Relaxed structures: P21/c Bi2O3(010) on P63mc AlN(11-20)

2 cells of Bi2O3(010) on 3 of AlN(11-20), with [001] along [1-101]; the film is strained by +1.1% and −1.7% in the plane and +0.0% along its normal. The learned potential PET-MAD placed the film on the substrate, for up to three pairs of terminations. DFT then relaxed up to 6 Å on each side of the interface, with the rest of the substrate held and the rest of the film rigid, and the same atoms of each slab alone.

The strained slab of P21/c Bi2O3(010) alone (40 Bi and 60 O atoms), relaxed in r2SCAN+rVV10:
100
Lattice="4.9718 5.3721 0 -9.9436 5.3721 0 0 0 33.6" pbc="T T F"
O -8.614 6.669 7.197
O -1.156 6.669 7.197
Bi -1.263 4.58 7.264
Bi -3.749 9.952 7.264
O -6.874 4.292 8.234
O 0.584 4.292 8.234
Bi -4.677 5.213 8.373
Bi 2.781 5.213 8.373
O -1.435 2.358 8.517
O -3.921 7.73 8.517
Bi 0.844 2.252 9.016
O -2.429 4.933 9.024
Bi -1.642 7.623 9.016
O -4.915 10.306 9.024
O -4.514 3.212 9.111
O 2.944 3.212 9.111
Bi -2.579 2.888 10.208
O -5.257 5.971 10.236
O 2.2 5.971 10.236
Bi -5.065 8.26 10.208
O -0.341 3.368 11.2
O -2.827 8.74 11.2
Bi -7.635 5.54 11.275
Bi -0.177 5.54 11.275
Bi -4.284 4.97 12.419
Bi 3.174 4.97 12.419
O -9.524 5.805 12.378
O -2.066 5.805 12.378
O -7.475 7.698 12.509
O -0.017 7.698 12.509
O -6.505 5.111 13.032
O 0.952 5.111 13.032
Bi 0.255 2.445 13.148
Bi -2.231 7.817 13.148
O -1.96 1.619 13.175
O -4.446 6.991 13.175
Bi -6.37 7.245 14.289
Bi 1.088 7.245 14.289
O -3.729 4.095 14.393
O 3.728 4.095 14.393
O 1.243 1.408 15.175
O -1.242 6.78 15.175
Bi -1.395 4.559 15.282
Bi -3.881 9.931 15.282
O -6.933 4.309 16.397
O 0.524 4.309 16.397
Bi -4.713 5.13 16.424
Bi 2.745 5.131 16.424
O -1.53 2.424 16.536
O -4.016 7.796 16.536
O -2.504 5.013 17.061
O -4.99 10.385 17.061
Bi 0.684 2.303 17.173
O -4.559 3.127 17.204
Bi -1.802 7.675 17.173
O -7.044 8.499 17.204
Bi -2.633 2.874 18.318
Bi -5.119 8.246 18.318
O -5.28 6.028 18.424
O 2.177 6.028 18.424
O -0.304 3.34 19.204
O -2.79 8.712 19.204
Bi -7.607 5.561 19.309
Bi -0.149 5.561 19.309
O -9.531 5.813 20.422
O -2.073 5.813 20.422
Bi -4.288 4.988 20.452
Bi 3.17 4.988 20.452
O -7.475 7.698 20.567
O -0.017 7.698 20.567
O -6.505 5.111 21.09
O 0.952 5.111 21.09
O -1.96 1.619 21.233
Bi 0.255 2.445 21.205
O -4.446 6.991 21.233
Bi -2.231 7.817 21.205
Bi -6.343 7.258 22.324
Bi 1.115 7.258 22.324
O -3.691 4.066 22.406
O -6.177 9.438 22.406
O 1.219 1.462 23.352
Bi -1.457 4.531 23.403
O -1.267 6.834 23.352
Bi -3.942 9.903 23.403
O -6.963 4.208 24.47
O 0.495 4.208 24.47
O -1.603 2.493 24.599
Bi -4.873 5.17 24.6
Bi 2.584 5.17 24.6
O -4.089 7.865 24.599
O -2.595 5.09 25.091
O -5.081 10.462 25.091
Bi 0.644 2.208 25.234
Bi -1.841 7.58 25.234
O -4.619 3.133 25.386
O 2.839 3.133 25.386
Bi -2.771 2.825 26.358
O -5.38 6.116 26.425
O 2.078 6.116 26.425
Bi -5.257 8.197 26.358
